Relaxed structures from a DFT study of an O vacancy holding one H in amorphous In-Ga oxide (In:Ga = 1:1)

They can include metastable forms and reference structures, such as a clean host or a free molecule. Learned potentials proposed many of the starting structures, and made any amorphous part.

A periodic cell (Ga36HIn36O107, charge +1), relaxed in r2SCAN:
180
Lattice="13.2129 0 0 0 13.2129 0 0 0 13.2129" pbc="T T T"
O 11.825 11.603 0.012
O 5.721 0.246 0.116
O 2.811 7.937 0.141
O 12.792 3.385 0.233
Ga 13.161 5.157 0.174
In 8.106 8.335 0.161
O 1.969 10.998 0.162
O 8.841 11.999 0.316
In 4.641 2.14 0.476
Ga 12.606 0.003 0.594
O 2.745 0.955 0.616
O 6.284 3.647 0.596
O 9.989 7.529 0.825
Ga 2.822 6.295 0.947
O 11.098 1.088 0.967
In 13.172 10.205 0.958
In 10.019 5.467 1.212
O 6.717 7.131 1.15
In 3.165 9.643 1.307
O 1.191 5.666 1.491
Ga 2.376 12.521 1.517
Ga 6.619 0.167 1.703
O 3.492 3.531 1.653
O 8.209 1.226 1.801
O 4.432 6.053 1.894
O 0.491 12.181 1.907
O 8.623 9.471 1.98
Ga 8.652 11.288 1.985
O 0.166 1.4 2.07
In 11.862 2.815 2.092
O 3.814 11.542 2.143
O 8.348 4.978 2.335
In 1.998 2.326 2.356
In 7.324 3.171 2.404
Ga 10.163 8.517 2.389
O 1.312 9.275 2.363
O 5.565 1.484 2.518
O 11.469 4.828 2.543
Ga 5.561 7.452 2.539
O 11.654 9.562 2.497
O 4.688 9.009 2.578
O 6.962 11.881 2.672
O 9.934 11.998 3.142
Ga 4.164 4.407 3.182
O 2.47 0.432 3.319
Ga 1.06 5.31 3.317
O 0.622 3.547 3.56
O 9.874 7.213 3.619
In 5.109 10.8 3.609
In 9.313 0.731 3.653
O 5.938 4.227 3.678
In 0.354 0.216 3.78
O 10.895 2.06 3.815
O 2.822 5.501 3.891
In 8.106 6.076 4.062
In 4.364 1.003 4.183
O 0.061 6.56 4.161
O 6.365 7.21 4.176
In 0.637 8.604 4.169
In 11.28 10.724 4.203
O 8.306 2.612 4.278
O 3.424 2.869 4.275
In 11.327 5.955 4.511
O 6.646 10.021 4.835
H 9.565 10.181 4.934
O 12.704 11.995 4.944
O 2.424 7.735 5.146
O 5.273 12.592 5.124
Ga 10.193 3.152 5.184
O 9.522 4.95 5.171
O 11.987 8.915 5.179
O 3.888 10.47 5.358
O 0.251 1.391 5.532
Ga 0.334 3.223 5.498
In 6.761 3.43 5.456
O 8.716 13.153 5.502
O 11.906 4.136 5.583
Ga 6.523 8.388 5.647
Ga 2.736 6.001 5.77
O 1.153 10.004 5.815
In 7.184 11.85 5.772
O 8.334 7.906 6.027
O 5.151 2.149 6.062
Ga 3.541 3.26 6.129
O 1.81 4.235 6.077
Ga 2.806 9.239 6.081
O 4.365 4.994 6.29
O 7.198 5.345 6.289
Ga 9.194 9.502 6.336
Ga 0.725 11.664 6.385
O 10.37 1.915 6.637
Ga 4.154 11.869 6.624
O 2.357 12.594 6.677
O 11.173 6.688 6.761
O 7.555 2.278 7.012
Ga 11.942 8.395 6.961
O 5.479 7.749 7.074
Ga 8.943 0.742 7.231
In 9.057 6.264 7.17
O 8.004 10.561 7.158
In 12.234 1.107 7.346
Ga 5.697 5.894 7.252
O 10.591 9.587 7.546
Ga 5.92 1.26 7.631
O 13.156 3.04 7.644
O 2.362 6.242 7.589
In 11.768 4.645 7.75
O 12.957 12.366 7.741
O 4.46 0.147 7.849
O 2.969 2.547 7.791
O 5.136 10.757 7.784
O 7.186 13.04 7.783
O 2.964 8.906 7.872
O 9.751 4.51 8.013
Ga 2.71 0.693 8.069
O 0.013 8.596 8.213
O 10.201 12.814 8.218
In 1.701 4.246 8.342
Ga 1.605 7.669 8.408
Ga 4.691 9.11 8.545
In 8.073 3.462 8.615
Ga 10.342 11.044 8.741
O 0.102 5.573 8.795
O 6.24 5.027 8.853
In 6.94 11.112 8.924
O 8.286 6.96 9.02
O 8.898 1.589 9.147
O 6.136 2.164 9.33
O 1.794 0.398 9.584
O 12.145 1.065 9.602
O 6.288 9.143 9.586
O 8.868 10.554 9.747
O 3.153 4.763 9.906
In 0.046 12.445 9.888
Ga 10.373 0.816 9.959
In 4.934 3.697 10.085
O 11.597 10.962 10.135
O 1.419 7.603 10.246
Ga 7.464 5.851 10.323
In 7.432 0.732 10.427
In 8.422 8.606 10.38
In 12.96 9.132 10.43
O 3.843 9.179 10.376
O 1.082 10.716 10.351
O 8.513 4.218 10.516
Ga 12.822 5.899 10.54
O 11.741 4.319 10.588
O 11.737 7.385 10.625
O 6.393 12.231 10.652
O 1.363 2.84 10.985
O 9.458 12.957 11.149
In 3.114 7.281 11.332
Ga 10.152 3.956 11.369
Ga 5.548 9.111 11.422
In 2.797 10.761 11.417
O 3.649 12.659 11.41
O 10.521 2.114 11.493
In 12.631 2.397 11.497
O 6.26 4.703 11.459
In 2.334 1.033 11.598
Ga 2.429 4.209 11.561
O 8.091 6.883 11.708
O 5.178 7.291 11.683
O 3.901 2.7 11.755
O 0.926 5.455 11.825
O 9.906 9.06 11.953
O 7.239 9.553 12.005
In 10.176 11.124 11.978
O 0.237 0.483 12.146
O 7.714 1.814 12.142
Ga 5.27 12.148 12.129
Ga 7.544 3.611 12.353
Ga 11.239 7.779 12.457
O 3.442 5.399 12.625
O 12.735 8.869 12.62
O 4.697 10.422 12.562
O 9.248 4.109 13.002
O 11.594 5.97 12.975
In 9.375 0.842 13.094
In 5.604 5.809 13.151

A periodic cell (Ga36HIn36O107, charge +1), relaxed in HSE06:
180
Lattice="13.2129 0 0 0 13.2129 0 0 0 13.2129" pbc="T T T"
O 11.831 11.612 0.029
O 5.724 0.268 0.105
Ga 13.176 5.152 0.175
O 2.794 7.926 0.191
In 8.095 8.335 0.152
O 1.982 10.97 0.183
O 12.773 3.393 0.254
O 8.866 11.996 0.326
In 4.633 2.144 0.474
Ga 12.612 0.011 0.598
O 2.752 0.947 0.625
O 6.285 3.628 0.604
O 9.958 7.526 0.814
Ga 2.838 6.26 0.945
O 11.102 1.095 0.956
In 13.155 10.217 0.973
O 6.705 7.137 1.128
In 10.023 5.467 1.203
In 3.107 9.616 1.379
O 1.212 5.64 1.493
Ga 2.383 12.514 1.513
Ga 6.613 0.173 1.696
O 3.486 3.518 1.663
O 8.201 1.225 1.81
O 4.448 6.035 1.881
O 0.504 12.195 1.895
O 8.611 9.47 1.966
Ga 8.64 11.286 1.989
O 0.162 1.405 2.093
In 11.855 2.804 2.098
O 3.777 11.506 2.181
O 8.35 4.972 2.324
In 1.996 2.317 2.355
In 7.32 3.173 2.41
Ga 10.143 8.516 2.376
O 1.262 9.287 2.399
O 5.554 1.473 2.517
Ga 5.565 7.441 2.529
O 11.614 9.579 2.489
O 11.429 4.798 2.55
O 4.673 8.988 2.59
O 6.942 11.876 2.644
Ga 4.17 4.39 3.187
O 9.907 11.994 3.163
O 2.479 0.445 3.326
Ga 1.085 5.31 3.322
O 0.644 3.551 3.557
O 9.887 7.204 3.603
In 5.104 10.782 3.611
In 9.299 0.728 3.655
O 5.939 4.207 3.687
In 0.377 0.212 3.779
O 10.868 2.056 3.802
O 2.843 5.501 3.896
In 8.132 6.069 4.042
O 0.056 6.555 4.137
O 6.406 7.208 4.149
In 4.373 1.007 4.182
In 0.636 8.591 4.204
In 11.277 10.726 4.196
O 8.298 2.616 4.277
O 3.44 2.863 4.285
In 11.33 5.934 4.479
O 6.635 10.02 4.832
H 9.567 10.196 4.936
O 12.738 11.967 4.903
O 5.266 12.593 5.119
Ga 10.189 3.145 5.175
O 9.527 4.948 5.162
O 2.421 7.729 5.154
O 11.999 8.936 5.188
O 3.894 10.465 5.367
O 0.229 1.39 5.515
Ga 0.338 3.219 5.484
In 6.773 3.43 5.463
O 8.688 13.159 5.49
O 11.907 4.133 5.56
Ga 6.54 8.377 5.633
Ga 2.739 5.996 5.779
O 1.164 9.989 5.84
In 7.172 11.851 5.761
O 8.348 7.911 6.026
O 5.169 2.164 6.069
Ga 3.551 3.262 6.129
O 1.811 4.236 6.059
Ga 2.819 9.231 6.085
O 4.355 5.001 6.324
O 7.207 5.333 6.299
Ga 9.188 9.512 6.343
Ga 0.728 11.659 6.369
O 10.367 1.904 6.628
Ga 4.153 11.874 6.622
O 11.178 6.691 6.748
O 2.355 12.581 6.682
O 7.565 2.284 7.021
Ga 11.937 8.4 6.963
O 5.5 7.743 7.057
O 7.976 10.561 7.139
Ga 8.94 0.727 7.223
In 9.063 6.272 7.165
In 12.235 1.126 7.339
Ga 5.713 5.896 7.258
O 10.588 9.594 7.538
Ga 5.925 1.266 7.635
O 13.144 3.053 7.615
O 2.304 6.235 7.58
O 2.926 2.528 7.747
In 11.78 4.672 7.698
O 12.953 12.383 7.706
O 4.456 0.162 7.83
O 5.117 10.777 7.803
O 7.181 13.043 7.764
O 2.981 8.873 7.869
O 9.774 4.526 8.004
Ga 2.707 0.688 8.064
O 0.004 8.579 8.225
O 10.184 12.799 8.218
In 1.693 4.241 8.315
Ga 1.604 7.672 8.419
In 8.118 3.453 8.6
Ga 4.676 9.142 8.57
Ga 10.338 11.036 8.749
O 0.082 5.529 8.82
O 6.254 5.042 8.868
In 6.937 11.123 8.912
O 8.316 6.971 9.014
O 8.906 1.577 9.15
O 6.14 2.168 9.331
O 1.792 0.397 9.58
O 12.145 1.04 9.588
O 6.27 9.164 9.591
O 8.85 10.534 9.713
In 0.055 12.433 9.834
O 3.156 4.687 9.866
Ga 10.38 0.787 9.954
In 4.959 3.699 10.101
O 11.603 10.958 10.126
Ga 7.491 5.845 10.299
O 1.434 7.613 10.254
In 7.444 0.756 10.429
In 8.414 8.613 10.381
In 12.971 9.133 10.443
O 3.824 9.212 10.389
O 1.077 10.727 10.381
O 8.519 4.212 10.491
Ga 12.809 5.878 10.556
O 6.398 12.27 10.625
O 11.744 4.311 10.67
O 11.764 7.385 10.652
O 1.356 2.83 11.043
O 9.478 12.937 11.157
Ga 10.135 3.918 11.363
In 3.095 7.348 11.38
Ga 5.548 9.143 11.426
In 2.797 10.789 11.441
O 3.635 12.681 11.414
O 10.529 2.092 11.485
In 12.627 2.394 11.536
Ga 2.438 4.213 11.536
O 6.278 4.705 11.472
In 2.321 1.04 11.603
O 8.058 6.902 11.682
O 5.143 7.336 11.708
O 3.912 2.708 11.76
O 0.931 5.448 11.824
O 9.913 9.069 11.944
O 7.248 9.551 12.001
In 10.204 11.121 11.999
O 7.751 1.819 12.139
Ga 5.274 12.187 12.098
O 0.241 0.503 12.172
Ga 7.54 3.608 12.378
Ga 11.249 7.793 12.467
O 4.72 10.469 12.528
O 3.447 5.416 12.595
O 12.726 8.903 12.627
O 9.242 4.134 12.985
O 11.63 6.016 13.04
In 9.384 0.821 13.097
In 5.604 5.835 13.122

A periodic cell (Ga36HIn36O107, charge -1), relaxed in r2SCAN:
180
Lattice="13.2129 0 0 0 13.2129 0 0 0 13.2129" pbc="T T T"
O 11.875 11.548 0.004
O 5.751 0.243 0.128
O 12.99 3.229 0.098
O 2.845 7.885 0.092
O 1.969 10.962 0.106
In 8.201 8.384 0.165
Ga 12.964 5.054 0.279
O 8.905 12.058 0.324
In 4.654 2.129 0.49
Ga 12.643 13.18 0.54
O 2.752 0.935 0.6
O 6.309 3.638 0.573
O 10.194 7.556 0.795
O 11.141 1.053 0.878
Ga 2.83 6.248 0.915
In 13.181 10.168 1.013
In 9.983 5.516 1.238
O 6.753 7.21 1.162
In 3.167 9.6 1.206
O 1.217 5.6 1.426
Ga 2.375 12.503 1.483
O 3.485 3.515 1.649
Ga 6.674 0.212 1.706
O 8.232 1.339 1.793
O 8.881 9.561 1.842
In 11.891 2.76 1.942
O 11.814 4.85 1.902
O 4.465 6.031 1.87
O 0.52 12.166 1.853
Ga 8.807 11.39 2.048
O 0.18 1.361 2.072
O 3.783 11.486 2.102
In 2.001 2.308 2.381
In 7.329 3.246 2.407
O 8.353 5.054 2.374
Ga 10.35 8.566 2.389
O 1.356 9.267 2.378
O 5.568 1.487 2.515
Ga 5.574 7.44 2.563
O 4.555 8.908 2.587
O 7.111 11.987 2.694
O 11.803 9.603 2.774
O 10.105 12.234 3.109
Ga 4.144 4.389 3.182
Ga 1.034 5.285 3.244
O 2.479 0.392 3.307
O 10.018 7.142 3.467
O 0.612 3.53 3.557
In 9.327 0.891 3.709
O 10.841 2.326 3.7
O 5.902 4.208 3.675
In 0.356 0.177 3.771
In 4.634 10.641 3.771
O 2.804 5.49 3.882
O 13.205 6.558 3.922
In 8.213 6.192 4.085
In 0.499 8.616 4.141
H 8.481 10.493 4.132
In 4.39 0.959 4.183
O 6.41 7.183 4.18
O 3.405 2.824 4.258
O 8.319 2.788 4.298
In 11.03 10.815 4.492
In 11.412 6.319 4.928
O 6.117 9.869 4.949
O 12.755 11.955 4.923
In 7.364 11.586 5.047
O 5.208 12.462 5.05
Ga 10.233 3.33 5.195
O 9.608 5.14 5.207
O 2.265 7.693 5.227
O 8.444 0.099 5.436
O 11.99 8.364 5.387
O 0.142 1.414 5.498
Ga 0.275 3.249 5.501
In 6.731 3.471 5.48
O 3.465 10.519 5.465
O 11.928 4.271 5.637
Ga 6.573 8.325 5.713
Ga 2.714 5.958 5.769
O 5.143 2.105 6.031
O 8.437 7.988 5.971
O 0.884 9.917 5.966
Ga 3.53 3.219 6.108
O 1.8 4.196 6.084
O 4.394 4.934 6.244
Ga 2.547 9.175 6.24
Ga 9.395 9.681 6.189
O 7.194 5.392 6.306
Ga 0.709 11.676 6.398
O 10.325 1.919 6.488
Ga 4.159 11.857 6.619
O 2.336 12.629 6.683
O 7.981 10.632 6.884
O 7.503 2.319 7.052
O 5.506 7.698 7.142
Ga 8.894 0.737 7.179
In 9.007 6.306 7.24
O 11.137 6.627 7.177
Ga 11.927 8.347 7.226
In 12.124 1.066 7.31
Ga 5.668 5.848 7.285
Ga 5.938 1.271 7.647
O 2.499 6.147 7.621
O 13.103 3.024 7.673
O 10.566 9.534 7.708
O 4.486 0.136 7.829
O 2.984 2.519 7.788
O 5.048 10.721 7.799
O 12.977 12.393 7.775
O 9.66 4.452 7.922
In 11.718 4.6 8
O 2.923 8.781 7.969
O 10.257 12.83 7.982
Ga 2.722 0.669 8.069
O 7.263 13.163 8.087
In 1.711 4.159 8.377
O 0.09 8.564 8.354
Ga 1.577 7.452 8.495
Ga 4.686 9.057 8.536
In 8.037 3.481 8.701
In 6.949 11.119 8.708
Ga 10.374 11.133 8.714
O 0.24 5.636 8.788
O 6.242 5.019 8.883
O 8.989 1.661 9.125
O 8.258 7.001 9.08
O 6.119 2.197 9.366
O 1.835 0.361 9.598
O 12.138 1.097 9.601
O 6.313 9.176 9.557
O 8.842 10.65 9.646
In 0.046 12.468 9.917
O 3.171 4.809 9.952
Ga 10.398 1.074 10.098
In 4.938 3.725 10.141
O 11.602 11.021 10.148
In 7.47 0.636 10.289
O 11.748 4.361 10.306
O 1.453 7.513 10.348
In 8.433 8.706 10.342
Ga 7.521 5.896 10.413
O 3.881 9.149 10.391
O 1.107 10.732 10.359
Ga 12.91 5.923 10.548
In 13.026 9.143 10.489
O 8.625 4.313 10.585
O 11.792 7.405 10.572
O 6.429 12.145 10.638
O 1.421 2.862 10.778
O 9.546 13.038 11.139
In 3.228 7.231 11.306
In 12.714 2.416 11.382
Ga 5.599 9.135 11.401
In 2.848 10.772 11.382
O 3.7 12.664 11.416
Ga 10.308 4.236 11.511
O 6.317 4.724 11.475
In 2.377 1.041 11.576
O 10.594 2.308 11.553
Ga 2.379 4.228 11.578
O 5.29 7.286 11.673
O 3.877 2.7 11.786
O 8.226 6.923 11.769
O 0.837 5.378 11.922
O 9.936 9.107 11.884
O 7.724 1.787 12.022
O 7.282 9.568 12.002
In 10.207 11.182 11.975
O 0.274 0.454 12.074
Ga 5.337 12.148 12.111
Ga 7.607 3.577 12.315
Ga 11.201 7.738 12.352
O 3.486 5.38 12.599
O 11.349 5.714 12.592
O 4.728 10.417 12.557
O 12.722 8.783 12.675
In 9.357 0.909 13.089
O 9.231 4.053 13.106
In 5.668 5.814 13.185

A periodic cell (Ga36HIn36O107, charge -1), relaxed in HSE06:
180
Lattice="13.2129 0 0 0 13.2129 0 0 0 13.2129" pbc="T T T"
O 11.849 11.565 0.046
O 5.749 0.269 0.126
O 12.886 3.245 0.075
O 2.83 7.878 0.176
In 8.188 8.38 0.167
O 1.993 10.95 0.154
Ga 12.998 5.06 0.301
O 8.904 12.056 0.334
In 4.645 2.133 0.488
Ga 12.636 13.189 0.547
O 2.757 0.93 0.622
O 6.318 3.63 0.584
O 10.132 7.563 0.815
O 11.129 1.067 0.852
Ga 2.854 6.2 0.91
In 10.043 5.496 1.086
In 13.147 10.202 1.061
O 6.762 7.201 1.17
In 3.1 9.573 1.313
O 1.245 5.57 1.437
Ga 2.382 12.493 1.488
O 3.483 3.512 1.65
Ga 6.68 0.237 1.696
O 8.239 1.351 1.778
O 8.839 9.569 1.847
In 11.861 2.754 1.933
O 11.788 4.823 1.92
O 4.49 6.015 1.851
O 0.524 12.193 1.855
O 0.169 1.384 2.086
Ga 8.787 11.396 2.059
O 3.743 11.452 2.171
O 8.451 5.011 2.289
In 2.007 2.298 2.373
In 7.353 3.248 2.395
Ga 10.303 8.578 2.397
O 1.297 9.285 2.429
O 5.561 1.49 2.516
Ga 5.585 7.427 2.568
O 4.554 8.885 2.625
O 7.104 12.018 2.693
O 11.748 9.628 2.755
O 10.096 12.251 3.099
Ga 4.16 4.374 3.18
O 2.479 0.415 3.324
Ga 1.07 5.291 3.254
O 0.65 3.54 3.543
O 10.02 7.204 3.539
In 9.322 0.893 3.697
O 10.845 2.304 3.711
O 5.929 4.217 3.658
In 0.366 0.199 3.771
In 4.68 10.628 3.79
O 2.837 5.498 3.879
O 0.013 6.541 3.944
In 8.269 6.155 3.98
H 8.491 10.545 4.096
In 4.399 0.96 4.178
O 6.485 7.158 4.156
In 0.52 8.592 4.192
O 3.435 2.831 4.255
O 8.317 2.779 4.279
In 11.024 10.839 4.461
In 11.417 6.319 4.924
O 6.172 9.858 4.942
O 12.776 11.954 4.889
In 7.39 11.599 5.061
O 5.22 12.47 5.051
Ga 10.259 3.318 5.199
O 9.602 5.127 5.187
O 2.296 7.703 5.227
O 8.507 0.088 5.449
Ga 0.286 3.279 5.447
O 12.028 8.342 5.404
O 0.163 1.447 5.492
In 6.74 3.466 5.455
O 3.516 10.5 5.482
O 11.93 4.273 5.622
Ga 6.605 8.298 5.698
Ga 2.711 5.965 5.771
O 5.15 2.128 6.026
O 8.452 8.007 6.016
O 0.92 9.923 5.976
Ga 3.527 3.23 6.101
O 1.796 4.209 6.053
Ga 9.416 9.686 6.189
O 4.363 4.958 6.281
Ga 2.577 9.175 6.254
O 7.194 5.327 6.364
Ga 0.708 11.68 6.376
O 10.36 1.903 6.518
Ga 4.171 11.859 6.62
O 2.336 12.607 6.688
O 8.032 10.682 6.882
O 7.511 2.293 7.009
O 5.531 7.691 7.119
Ga 8.896 0.743 7.193
In 9.005 6.307 7.224
O 11.138 6.625 7.168
Ga 11.944 8.336 7.237
In 12.201 1.142 7.31
Ga 5.671 5.85 7.295
Ga 5.935 1.266 7.624
O 2.377 6.147 7.605
O 2.922 2.508 7.734
O 13.093 3.076 7.693
O 10.607 9.555 7.682
O 12.955 12.425 7.726
O 4.478 0.149 7.801
O 5.07 10.738 7.808
O 9.671 4.465 7.922
In 11.717 4.639 8.016
O 2.96 8.748 7.971
Ga 2.716 0.671 8.051
O 7.256 13.164 8.072
O 10.209 12.844 8.184
In 1.68 4.185 8.347
O 0.1 8.568 8.366
Ga 1.578 7.47 8.542
In 8.014 3.481 8.612
Ga 4.688 9.094 8.565
In 6.973 11.119 8.707
Ga 10.372 11.076 8.76
O 6.213 5.045 8.913
O 0.191 5.607 8.91
O 8.97 1.678 9.119
O 8.274 6.982 9.074
O 6.104 2.213 9.322
O 1.841 0.365 9.586
O 12.163 1.064 9.583
O 6.305 9.181 9.566
O 8.829 10.563 9.622
Ga 10.384 0.83 9.919
O 3.146 4.707 9.891
In 0.073 12.451 9.86
In 4.931 3.71 10.152
O 11.621 11.016 10.161
In 7.455 0.678 10.265
O 11.651 4.347 10.359
Ga 7.483 5.876 10.371
O 1.495 7.585 10.376
In 8.42 8.663 10.364
O 3.879 9.211 10.413
O 1.125 10.753 10.389
O 8.506 4.244 10.501
In 13.062 9.154 10.506
O 11.803 7.464 10.591
O 6.429 12.188 10.614
Ga 12.781 5.89 10.659
O 1.384 2.822 10.879
O 9.51 12.952 11.115
Ga 10.155 3.954 11.319
In 12.668 2.339 11.407
In 3.209 7.331 11.385
Ga 5.603 9.184 11.411
In 2.854 10.806 11.432
O 3.688 12.694 11.431
O 10.561 2.134 11.451
Ga 2.353 4.245 11.537
O 6.281 4.727 11.494
In 2.363 1.049 11.584
O 8.142 6.907 11.748
O 5.25 7.35 11.717
O 3.892 2.692 11.789
O 0.852 5.373 11.913
O 9.928 9.103 11.91
O 7.73 1.785 12.014
O 7.295 9.561 12.005
In 10.214 11.159 12.014
O 0.279 0.438 12.1
Ga 5.344 12.191 12.09
Ga 7.55 3.565 12.323
Ga 11.252 7.801 12.399
O 4.759 10.475 12.546
O 3.483 5.403 12.553
O 11.541 5.906 12.667
O 12.739 8.874 12.691
In 9.365 0.866 13.036
O 9.254 4.071 12.961
In 5.673 5.86 13.161

A periodic cell (Ga36HIn36O107, charge +1), relaxed in r2SCAN:
180
Lattice="13.2129 0 0 0 13.2129 0 0 0 13.2129" pbc="T T T"
O 11.798 11.595 0.031
O 5.7 0.294 0.062
O 2.842 7.93 0.135
O 12.78 3.355 0.226
Ga 13.146 5.131 0.18
In 8.127 8.275 0.15
O 1.98 10.973 0.162
O 8.835 12.013 0.268
In 4.604 2.163 0.453
Ga 12.585 0 0.598
O 2.725 0.938 0.605
O 6.261 3.669 0.568
O 10.037 7.552 0.845
Ga 2.816 6.285 0.934
O 11.054 1.063 1.012
In 13.136 10.2 1.018
O 6.706 7.121 1.144
In 10.045 5.479 1.24
In 3.152 9.62 1.329
O 1.188 5.647 1.476
Ga 2.371 12.49 1.49
O 3.439 3.522 1.637
Ga 6.558 0.211 1.667
O 8.146 1.267 1.769
O 4.422 6.044 1.891
Ga 8.472 11.245 1.85
O 0.495 12.155 1.885
O 8.591 9.451 1.96
O 0.125 1.351 2.076
In 11.867 2.816 2.102
O 3.791 11.52 2.154
In 1.974 2.271 2.349
O 8.347 5.027 2.334
In 7.279 3.247 2.38
Ga 10.177 8.573 2.399
O 1.31 9.232 2.369
O 5.505 1.501 2.494
O 11.525 4.846 2.536
Ga 5.565 7.433 2.549
O 6.838 11.86 2.547
O 4.691 8.994 2.585
O 11.636 9.638 2.613
Ga 4.133 4.384 3.163
O 9.644 12.026 3.174
O 2.447 0.4 3.319
Ga 1.053 5.237 3.288
In 9.206 0.9 3.624
O 0.613 3.483 3.554
O 9.927 7.231 3.603
In 5.109 10.79 3.604
O 5.896 4.246 3.668
In 0.328 0.122 3.771
O 10.847 2.117 3.812
O 2.804 5.462 3.883
H 9.264 11.773 4.036
In 8.162 6.12 4.074
In 4.337 0.985 4.173
O 8.238 2.699 4.245
O 0.147 6.494 4.189
O 6.413 7.242 4.172
In 0.742 8.535 4.196
O 3.41 2.845 4.27
In 11.39 6.045 4.579
In 11.25 10.442 4.552
O 6.688 10.057 4.821
O 12.743 11.855 4.925
O 2.554 7.724 5.116
O 5.273 12.603 5.119
Ga 10.252 3.22 5.215
O 9.577 4.997 5.165
O 12.138 8.615 5.271
O 3.909 10.475 5.361
O 8.674 13.163 5.433
O 0.197 1.342 5.503
Ga 0.333 3.181 5.508
In 6.716 3.47 5.456
O 11.94 4.152 5.597
Ga 6.618 8.419 5.646
Ga 2.742 5.978 5.749
O 1.2 9.947 5.857
In 7.143 11.85 5.85
O 8.429 7.973 5.998
O 5.143 2.145 6.057
Ga 3.541 3.245 6.125
O 1.818 4.197 6.075
Ga 2.871 9.215 6.094
Ga 9.356 9.622 6.171
O 4.379 4.986 6.288
O 7.221 5.38 6.264
Ga 0.752 11.62 6.387
O 10.369 1.916 6.613
Ga 4.168 11.871 6.623
O 2.371 12.58 6.685
O 11.197 6.616 6.877
O 7.546 2.285 6.986
O 5.548 7.774 7.068
Ga 11.98 8.3 7.089
O 8.138 10.582 7.135
Ga 8.948 0.746 7.196
Ga 5.716 5.913 7.231
In 9.072 6.307 7.181
In 12.222 1.06 7.334
Ga 5.922 1.27 7.619
O 13.156 2.998 7.63
O 2.34 6.237 7.556
O 10.631 9.514 7.598
O 5.23 10.758 7.732
O 12.968 12.327 7.734
O 2.983 2.534 7.798
In 11.761 4.599 7.802
O 7.203 13.048 7.766
O 4.475 0.137 7.856
O 3.04 8.886 7.883
O 9.728 4.499 7.977
Ga 2.722 0.681 8.075
O 10.218 12.808 8.178
In 1.705 4.228 8.331
O 0.077 8.597 8.284
Ga 1.669 7.671 8.434
Ga 4.769 9.118 8.53
In 8.068 3.462 8.602
Ga 10.38 11.023 8.706
O 6.248 5.028 8.829
O 0.119 5.537 8.812
In 7.022 11.106 8.915
O 8.286 6.961 9.028
O 8.902 1.586 9.119
O 6.141 2.169 9.318
O 1.785 0.395 9.577
O 12.144 1.053 9.591
O 6.346 9.16 9.584
O 8.92 10.563 9.766
Ga 10.373 0.816 9.94
O 3.155 4.766 9.889
In 0.053 12.427 9.881
In 4.933 3.704 10.063
O 11.617 10.97 10.133
Ga 7.469 5.85 10.323
O 1.477 7.587 10.268
In 7.439 0.743 10.415
In 8.472 8.6 10.376
O 3.9 9.195 10.367
O 1.108 10.712 10.363
O 8.516 4.211 10.514
Ga 12.831 5.88 10.546
In 13.003 9.124 10.467
O 11.723 4.312 10.554
O 11.776 7.383 10.636
O 6.408 12.236 10.62
O 1.358 2.836 10.965
O 9.457 12.97 11.134
In 3.178 7.293 11.329
Ga 10.152 3.966 11.387
O 6.257 4.713 11.438
Ga 5.594 9.135 11.421
In 2.823 10.748 11.428
O 3.643 12.662 11.384
O 10.521 2.118 11.492
In 12.63 2.389 11.476
Ga 2.425 4.212 11.541
In 2.32 1.027 11.588
O 3.886 2.709 11.733
O 8.143 6.861 11.706
O 5.234 7.303 11.671
O 0.915 5.426 11.834
O 9.939 9.05 11.943
In 10.185 11.123 11.937
O 7.289 9.54 12.012
O 0.218 0.478 12.147
O 7.712 1.828 12.126
Ga 5.274 12.175 12.088
Ga 7.546 3.625 12.335
Ga 11.26 7.771 12.466
O 4.74 10.447 12.547
O 3.451 5.405 12.604
O 12.751 8.861 12.661
O 11.58 5.941 12.948
O 9.242 4.117 13.016
In 9.37 0.864 13.073
In 5.598 5.808 13.146
